Relaxed crystal structures

Li3Ni2CoO6 (C2/m), relaxed in r2SCAN+U:
{"group": "C2/m", "cell": {"a": 12.917, "b": 2.786, "c": 5.667, "beta": 103.17}, "sites": [["Li", "2a", 0, 0, 0], ["Li", "4i", 0.3411, 0, 0.6753], ["Ni", "4i", 0.3368, 0, 0.1645], ["Co", "2c", 0, 0, 0.5], ["O", "4i", 0.1537, 0, 0.6019], ["O", "4i", 0.1694, 0, 0.0656], ["O", "4i", 0.4986, 0, 0.7296]]}

Ac2NiFeO6 (I4/m), relaxed in r2SCAN+U:
{"group": "I4/m", "cell": {"a": 5.574, "c": 7.918}, "sites": [["Ni", "2a", 0, 0, 0], ["Fe", "2b", 0, 0, 0.5], ["Ac", "4d", 0, 0.5, 0.25], ["O", "4e", 0, 0, 0.2528], ["O", "8h", 0.2281, 0.2767, 0]]}
